Relaxed structures: Fm-3m MgO(100) on Pm-3m CsPbBr3(100)

4 cells of MgO(100) on 1 of CsPbBr3(100), with [01-1] along [010]; the film is strained by −0.6% and −0.6% in the plane and +0.6% along its normal. The learned potential PET-MAD placed the film on the substrate, for up to three pairs of terminations. DFT then relaxed up to 6 Å on each side of the interface, with the rest of the substrate held and the rest of the film rigid, and the same atoms of each slab alone.

The interface (12 Br, 4 Cs, 36 Mg, 36 O and 4 Pb atoms), relaxed in r2SCAN+rVV10:
92
Lattice="5.8804 0 0 0 5.8804 0 0 0 53.76" pbc="T T F"
Br 2.912 2.928 6.717
Cs 5.874 5.877 7.368
Pb 2.93 2.939 9.613
Br 5.871 2.929 9.811
Br 2.921 5.877 9.807
Cs 0 0 12.687
Br 2.94 2.94 12.687
Br 2.94 0 15.627
Br 0 2.94 15.627
Pb 2.94 2.94 15.627
Cs 0 0 18.567
Br 2.94 2.94 18.567
Br 2.94 0 21.507
Br 0 2.94 21.507
Pb 2.94 2.94 21.507
Br 2.943 2.922 24.493
Cs 0.005 5.858 24.488
Br 0.008 2.921 26.997
Br 2.938 5.852 26.997
Pb 2.966 2.9 27.326
O 4.378 1.475 30.148
Mg 5.859 2.936 30.115
Mg 2.916 5.875 30.115
O 1.456 1.474 30.153
O 1.455 4.397 30.156
O 4.378 4.396 30.151
Mg 5.858 5.875 30.16
Mg 2.915 2.937 30.317
Mg 1.44 1.458 32.28
Mg 4.394 1.458 32.28
O 2.917 2.935 32.318
O 5.857 2.935 32.281
Mg 1.439 4.413 32.28
Mg 4.394 4.413 32.28
O 2.917 5.876 32.281
O 5.856 5.876 32.278
O 1.445 1.464 34.396
O 4.389 1.464 34.397
Mg 2.917 2.936 34.399
Mg 5.857 2.936 34.39
O 1.445 4.407 34.396
O 4.389 4.407 34.397
Mg 2.917 5.876 34.391
Mg 5.857 5.876 34.399
Mg 1.447 1.466 36.505
Mg 4.387 1.466 36.505
O 2.917 2.936 36.505
O 5.857 2.936 36.505
Mg 1.447 4.406 36.505
Mg 4.387 4.406 36.505
O 2.917 5.876 36.505
O 5.857 5.876 36.505
O 1.447 1.466 38.61
O 4.387 1.466 38.61
Mg 2.917 2.936 38.61
Mg 5.857 2.936 38.61
O 1.447 4.406 38.61
O 4.387 4.406 38.61
Mg 2.917 5.876 38.61
Mg 5.857 5.876 38.61
Mg 1.447 1.466 40.715
Mg 4.387 1.466 40.715
O 2.917 2.936 40.715
O 5.857 2.936 40.715
Mg 1.447 4.406 40.715
Mg 4.387 4.406 40.715
O 2.917 5.876 40.715
O 5.857 5.876 40.715
O 1.445 1.465 42.804
O 4.385 1.465 42.804
Mg 2.915 2.936 42.822
Mg 5.855 2.936 42.822
O 1.445 4.406 42.804
O 4.385 4.406 42.804
Mg 2.915 5.876 42.822
Mg 5.855 5.876 42.822
Mg 1.444 1.466 44.923
Mg 4.384 1.466 44.923
O 2.914 2.935 44.904
O 5.854 2.935 44.904
Mg 1.444 4.406 44.923
Mg 4.384 4.406 44.923
O 2.914 5.876 44.904
O 5.854 5.876 44.904
O 1.444 1.466 47.033
O 4.385 1.466 47.033
Mg 2.914 2.936 47.019
Mg 5.854 2.936 47.019
O 1.444 4.406 47.033
O 4.385 4.406 47.033
Mg 2.914 5.876 47.019
Mg 5.854 5.876 47.019

The strained slab of Fm-3m MgO(100) alone (36 Mg and 36 O atoms), relaxed in r2SCAN+rVV10:
72
Lattice="5.8804 0 0 0 5.8804 0 0 0 30.24" pbc="T T F"
O 1.448 1.465 6.665
O 4.388 1.465 6.665
Mg 2.918 2.935 6.705
Mg 5.858 2.935 6.705
O 1.448 4.405 6.665
O 4.388 4.405 6.665
Mg 2.918 5.876 6.705
Mg 5.858 5.876 6.705
Mg 1.448 1.465 8.794
Mg 4.388 1.465 8.794
O 2.918 2.935 8.8
O 5.858 2.935 8.8
Mg 1.448 4.405 8.794
Mg 4.388 4.405 8.794
O 2.918 5.876 8.8
O 5.858 5.876 8.8
O 1.448 1.465 10.906
O 4.388 1.465 10.906
Mg 2.918 2.935 10.907
Mg 5.859 2.935 10.907
O 1.448 4.405 10.906
O 4.388 4.405 10.906
Mg 2.918 5.876 10.907
Mg 5.859 5.876 10.907
Mg 1.448 1.465 13.015
Mg 4.389 1.465 13.015
O 2.918 2.935 13.015
O 5.859 2.935 13.015
Mg 1.448 4.405 13.015
Mg 4.389 4.405 13.015
O 2.918 5.876 13.015
O 5.859 5.876 13.015
O 1.448 1.465 15.12
O 4.389 1.465 15.12
Mg 2.918 2.935 15.12
Mg 5.859 2.935 15.12
O 1.448 4.405 15.12
O 4.389 4.405 15.12
Mg 2.918 5.876 15.12
Mg 5.859 5.876 15.12
Mg 1.448 1.465 17.225
Mg 4.389 1.465 17.225
O 2.918 2.935 17.225
O 5.859 2.935 17.225
Mg 1.448 4.405 17.225
Mg 4.389 4.405 17.225
O 2.918 5.876 17.225
O 5.859 5.876 17.225
O 1.447 1.465 19.315
O 4.387 1.465 19.315
Mg 2.917 2.935 19.333
Mg 5.857 2.935 19.333
O 1.447 4.405 19.315
O 4.387 4.405 19.315
Mg 2.917 5.875 19.333
Mg 5.857 5.875 19.333
Mg 1.446 1.465 21.434
Mg 4.386 1.465 21.434
O 2.916 2.935 21.415
O 5.856 2.935 21.415
Mg 1.446 4.405 21.434
Mg 4.386 4.405 21.434
O 2.916 5.875 21.415
O 5.856 5.875 21.415
O 1.446 1.465 23.544
O 4.386 1.465 23.544
Mg 2.916 2.935 23.529
Mg 5.856 2.935 23.529
O 1.446 4.405 23.544
O 4.386 4.405 23.544
Mg 2.916 5.875 23.529
Mg 5.856 5.875 23.529

The interface (12 Br, 4 Cs, 36 Mg, 36 O and 4 Pb atoms), relaxed in r2SCAN+rVV10:
92
Lattice="5.8804 0 0 0 5.8804 0 0 0 53.76" pbc="T T F"
Pb 2.93 2.936 6.704
Br 5.873 2.933 7.07
Br 2.932 5.874 7.071
Br 2.932 2.935 9.533
Cs 5.879 5.877 9.552
Br 2.94 0 12.53
Br 0 2.94 12.53
Pb 2.94 2.94 12.53
Cs 0 0 15.47
Br 2.94 2.94 15.47
Br 2.94 0 18.41
Br 0 2.94 18.41
Pb 2.94 2.94 18.41
Cs 0 0 21.35
Br 2.94 2.94 21.35
Br 5.862 2.918 24.242
Br 2.91 5.862 24.241
Pb 2.922 2.921 24.344
Cs 5.835 5.87 26.743
Br 2.943 2.906 27.252
Mg 2.941 2.861 30.141
O 1.459 1.378 30.196
O 4.424 1.377 30.194
Mg 0.001 2.861 30.242
O 1.459 4.342 30.201
O 4.423 4.343 30.2
Mg 2.941 5.799 30.242
Mg 0.002 5.799 30.318
Mg 1.478 1.397 32.329
Mg 4.404 1.397 32.329
O 0.001 2.859 32.334
O 2.941 2.859 32.321
Mg 1.479 4.322 32.329
Mg 4.404 4.322 32.329
O 2.941 5.801 32.334
O 0.001 5.801 32.354
O 1.472 1.391 34.442
O 4.41 1.391 34.442
Mg 0.001 2.86 34.443
Mg 2.941 2.86 34.444
O 1.472 4.328 34.442
O 4.41 4.328 34.442
Mg 0.001 5.8 34.443
Mg 2.941 5.8 34.443
Mg 1.471 1.39 36.551
Mg 4.411 1.39 36.551
O 0.001 2.86 36.551
O 2.941 2.86 36.551
Mg 1.471 4.33 36.551
Mg 4.411 4.33 36.551
O 0.001 5.8 36.551
O 2.941 5.8 36.551
O 1.471 1.39 38.656
O 4.411 1.39 38.656
Mg 0.001 2.86 38.656
Mg 2.941 2.86 38.656
O 1.471 4.33 38.656
O 4.411 4.33 38.656
Mg 0.001 5.8 38.656
Mg 2.941 5.8 38.656
Mg 1.471 1.39 40.761
Mg 4.411 1.39 40.761
O 0.001 2.86 40.761
O 2.941 2.86 40.761
Mg 1.471 4.33 40.761
Mg 4.411 4.33 40.761
O 0.001 5.8 40.761
O 2.941 5.8 40.761
O 1.469 1.389 42.851
O 4.409 1.389 42.851
Mg 2.939 2.859 42.869
Mg 5.879 2.859 42.869
O 1.469 4.33 42.851
O 4.409 4.33 42.851
Mg 2.939 5.8 42.869
Mg 5.879 5.8 42.869
Mg 1.468 1.389 44.97
Mg 4.408 1.389 44.97
O 2.938 2.859 44.951
O 5.878 2.859 44.951
Mg 1.468 4.33 44.97
Mg 4.408 4.33 44.97
O 2.938 5.799 44.951
O 5.878 5.799 44.951
O 1.468 1.389 47.08
O 4.409 1.389 47.08
Mg 2.938 2.859 47.065
Mg 5.878 2.859 47.065
O 1.468 4.33 47.08
O 4.409 4.33 47.08
Mg 2.938 5.8 47.065
Mg 5.878 5.8 47.065
